Relaxed surfaces of Hg3Li6Al4SiS14 (P3)

Miller indices refer to the conventional cell with roughly a = 10.3 Å, c = 6.3 Å. A slab's termination, or an adsorbate's site, needn't be the most stable one. Unless it was free, the lattice is the bulk crystal's, which may come from another functional.

A (11-20) slab (8 Al, 6 Hg, 12 Li, 28 S and 2 Si atoms), relaxed in r2SCAN with the first 20 atoms held:
56
Lattice="6.4171 0 0 0 17.8026 0 0 0 24.2968" pbc="T T F"
S 3.887 4.141 10.358
S 0.905 16.337 10.649
Al 3.127 16.288 10.598
Hg 0.14 4.09 10.798
S 0.787 12.027 11.091
S 3.923 0.527 11.204
Li 6.348 0.591 11.224
Li 3.274 12.285 11.256
Hg 0.14 14.305 11.824
S 3.887 14.66 12.088
S 0.905 8.311 12.226
Al 3.127 8.379 12.209
Li 6.348 10.427 12.696
Li 3.274 4.608 12.831
S 3.923 10.442 12.762
S 0.787 4.595 13.137
S 0.787 1.181 13.412
Li 3.274 0.909 13.553
S 3.923 6.834 13.674
Li 6.348 6.784 13.72
S 0.937 17.156 6.617
Al 2.826 17.45 7.504
Li 6.277 1.205 7.571
S 3.862 1.603 7.633
S 0.708 13.433 7.801
Li 3.06 13.577 8.012
S 0.713 10.092 8.141
Li 0.101 15.683 8.352
S 3.943 15.806 8.544
Li 3.097 9.912 8.686
S 0.837 5.907 8.962
Si 0.002 11.938 9.034
S 4.294 11.872 9.137
S 0.865 2.048 9.585
Al 3.09 2.043 9.696
Al 2.843 5.974 9.706
Hg 0.376 8.402 9.831
S 3.888 7.887 10.078
Al 3.126 14.878 14.227
S 4.288 2.953 14.261
Si 6.392 2.974 14.307
S 0.863 15.034 14.308
Hg 5.827 17.33 14.468
Al 3.107 10.882 14.842
S 0.859 10.819 14.901
Hg 6.184 12.952 15.038
S 3.664 16.788 15.235
S 3.736 13.038 15.454
S 0.895 7.352 15.84
Al 3.136 7.365 15.795
Li 3.062 3.84 16.154
S 0.737 3.121 16.272
Li 6.2 9.311 16.363
S 3.838 9.447 16.388
Hg 6.058 5.356 16.663
S 3.758 5.805 17.278

A (0001) slab (8 Al, 6 Hg, 12 Li, 28 S and 2 Si atoms), relaxed in r2SCAN with the first 18 atoms held:
56
Lattice="10.2784 0 0 -5.1392 8.9013 0 0 0 26.6048" pbc="T T F"
Al 8.228 0.522 12.321
Al 1.478 1.515 12.321
Al 5.712 6.864 12.321
Al 5.139 2.967 12.368
Li -1.429 4.294 12.469
Li 2.135 5.517 12.469
Li -0.706 7.992 12.469
S 6.073 0.998 13.082
S -0.585 2.067 13.118
S 2.967 3.142 13.082
S 6.377 4.761 13.082
S 3.641 7.361 13.118
S -3.056 8.375 13.118
S 0 5.934 13.487
Li -0.539 2.117 15.543
Li 3.576 7.376 15.543
Li -3.036 8.31 15.543
Si 0 5.934 15.582
S 0 5.934 7.033
Si 0 5.934 9.016
Li -0.549 2.184 9.2
Li 3.523 7.334 9.2
Li -2.973 8.285 9.2
Hg 5.831 0.486 9.865
Hg 2.644 3.609 9.865
Hg 6.942 4.807 9.865
S 8.254 0.591 10.028
S 1.524 1.458 10.028
S 5.139 2.967 10.045
S -1.01 4.282 10.032
S 1.936 5.885 10.032
S 5.64 6.853 10.028
S -0.925 7.635 10.032
Hg 5.922 0.533 16.164
Hg 2.64 3.506 16.164
Hg 6.855 4.862 16.164
S -1.062 4.275 16.408
S 1.968 5.844 16.408
S -0.906 7.683 16.408
S 8.305 0.583 16.524
S 1.492 1.418 16.524
S 5.139 2.967 16.462
S 5.621 6.901 16.524
Al 8.261 0.533 18.818
Al 1.47 1.48 18.818
Al 5.139 2.967 18.795
Al 5.686 6.888 18.818
Li -1.714 3.991 18.892
Li 2.539 5.422 18.892
Li -0.826 8.39 18.892
S 6.104 1.025 19.456
S 2.975 3.103 19.456
S 6.339 4.773 19.456
S -0.564 2.065 19.607
S 3.633 7.381 19.607
S -3.069 8.357 19.607

A (10-10) slab (8 Al, 6 Hg, 12 Li, 28 S and 2 Si atoms), relaxed in r2SCAN with the first 26 atoms held:
56
Lattice="6.4171 0 0 0 10.2784 0 0 0 31.0924" pbc="T T F"
S 4.292 0 12.154
Si 6.387 0 12.154
S 0.787 8.308 12.312
Li 3.274 8.143 12.571
Hg 0.14 3.462 13.277
S 3.887 3.901 13.328
S 0.787 1.123 13.782
Li 3.274 1.429 13.795
Hg 0.14 7.575 14.59
S 3.887 7.311 14.946
S 0.919 5.139 15.121
Al 3.174 5.139 15.121
Li 6.348 0.539 15.971
S 3.923 0.585 16.021
S 0.905 8.75 16.622
Al 3.127 8.801 16.574
S 3.887 4.205 17.09
S 0.905 2.034 17.498
Hg 0.14 4.381 17.496
Al 3.127 2.051 17.566
S 3.923 8.195 18.615
Li 6.348 8.175 18.679
Li 3.274 5.846 18.998
S 0.787 5.987 19.269
S 3.923 1.498 19.629
Li 6.348 1.564 19.614
Li 6.331 5.429 7.214
S 3.918 5.799 7.175
S 0.982 3.32 7.361
Al 2.864 4.05 7.993
S 3.737 9.423 8.206
S 0.92 7.148 8.55
Al 3.153 7.327 8.677
Hg 6.066 9.239 8.816
Li 0.044 2.971 9.525
S 3.932 3.094 9.737
Li 3.223 0.665 10.018
S 0.758 0.733 10.326
Li 6.349 6.641 10.675
S 3.908 6.653 10.786
S 0.901 4.565 11.212
Al 3.136 4.591 11.232
Al 3.121 9.707 20.046
S 0.889 9.797 20.229
S 4.302 5.158 21.072
Si 6.402 5.163 21.08
S 0.813 3.182 21.248
Li 3.269 3.05 21.414
Hg 0.329 8.489 22.22
S 3.873 9.024 22.154
Li 3.083 6.668 22.388
S 0.717 6.169 22.837
Hg 6.126 1.895 23.048
Al 2.868 0.322 23.353
S 3.775 2.242 23.71
S 0.885 10.231 24.189

A (21-30) slab (16 Al, 12 Hg, 24 Li, 56 S and 4 Si atoms), relaxed in r2SCAN with the first 56 atoms held:
112
Lattice="6.4171 0 0 0 27.194 0 0 0 28.9454" pbc="T T F"
S 3.887 3.832 11.36
Hg 0.14 23.248 11.355
S 3.923 0.124 11.507
Li 6.348 0.183 11.539
S 3.923 19.278 11.547
Li 6.348 19.275 11.479
S 4.292 11.655 11.605
Si 6.387 11.655 11.605
Hg 0.14 8.016 11.677
S 3.887 23.548 11.682
Hg 0.14 3.699 11.782
S 3.887 7.584 11.773
Li 6.348 15.505 11.796
S 3.923 15.562 11.761
S 0.787 11.438 13.57
S 0.905 19.406 13.611
Al 3.127 19.374 13.674
S 0.787 0.349 13.799
Li 3.274 11.661 13.78
S 0.919 23.309 13.848
Al 3.174 23.309 13.848
Li 3.274 0.055 13.887
Li 3.274 3.824 13.876
Al 3.127 15.715 13.891
S 0.905 15.754 13.95
S 0.905 7.574 13.982
Al 3.127 7.644 13.978
S 0.787 3.753 14.174
Hg 0.14 13.536 14.72
S 3.887 21.314 14.724
Li 6.348 9.563 14.844
S 3.923 9.566 14.911
S 3.923 17.605 14.871
Li 6.348 17.665 14.903
S 4.292 1.942 14.969
Si 6.387 1.942 14.969
S 3.887 13.835 15.046
Hg 0.14 25.498 15.041
S 3.923 5.85 15.125
Hg 0.14 21.181 15.147
S 3.887 25.066 15.137
Li 6.348 5.793 15.161
S 0.787 1.726 16.934
S 0.905 9.694 16.975
Al 3.127 9.662 17.038
Li 3.274 1.948 17.145
S 0.919 13.597 17.212
Al 3.174 13.597 17.212
S 0.787 17.831 17.163
Li 3.274 21.305 17.241
S 0.905 6.041 17.314
Al 3.127 6.003 17.256
Li 3.274 17.537 17.251
S 0.905 25.056 17.346
Al 3.127 25.126 17.343
S 0.787 21.235 17.539
S 0.934 27.024 6.781
S 0.758 19.697 7.1
S 0.696 23.124 7.157
Li 3.043 23.189 7.408
Li 3.092 19.337 7.627
Al 2.817 27.099 7.719
Li 6.25 1.419 8.079
Si 6.41 21.426 8.11
Li 0.097 25.186 8.146
S 3.842 1.829 8.206
S 4.284 21.344 8.201
S 3.773 17.185 8.447
S 3.935 25.306 8.441
Hg 6.067 18.007 8.508
S 0.854 1.937 10.221
S 0.754 21.193 10.168
Al 3.084 1.864 10.303
S 0.833 5.815 10.338
Li 3.244 21.307 10.347
S 0.663 9.998 10.384
S 0.891 25.493 10.53
S 0.883 17.287 10.611
Al 3.1 17.361 10.556
Al 3.107 25.392 10.551
S 0.693 13.364 10.698
Li 3.036 9.874 10.788
Li 3.052 13.565 10.781
Al 2.848 5.75 11.05
Hg 6.088 11.606 17.791
Hg 5.896 15.934 17.83
Hg 0.217 3.842 17.959
Li 6.213 7.96 18.086
S 3.707 11.561 18.19
S 3.845 7.88 18.279
Li 6.345 26.954 18.276
S 3.887 27.085 18.298
S 3.909 4.094 18.356
S 4.295 19.405 18.367
Si 6.398 19.428 18.377
S 3.923 23.378 18.517
S 3.745 15.255 18.566
Li 6.371 23.281 18.566
Al 2.89 3.471 20.205
S 0.763 19.189 20.343
Li 3.074 19.939 20.365
Al 3.127 27.029 20.425
S 0.858 27.039 20.53
S 0.938 4.288 20.709
Al 3.129 23.445 20.681
S 0.896 23.442 20.77
Hg 0.01 2.037 20.924
Hg 6.069 21.262 21.138
S 3.848 1.884 21.382
Li 6.19 25.229 21.669
S 3.834 25.382 21.707
S 3.785 21.661 21.853
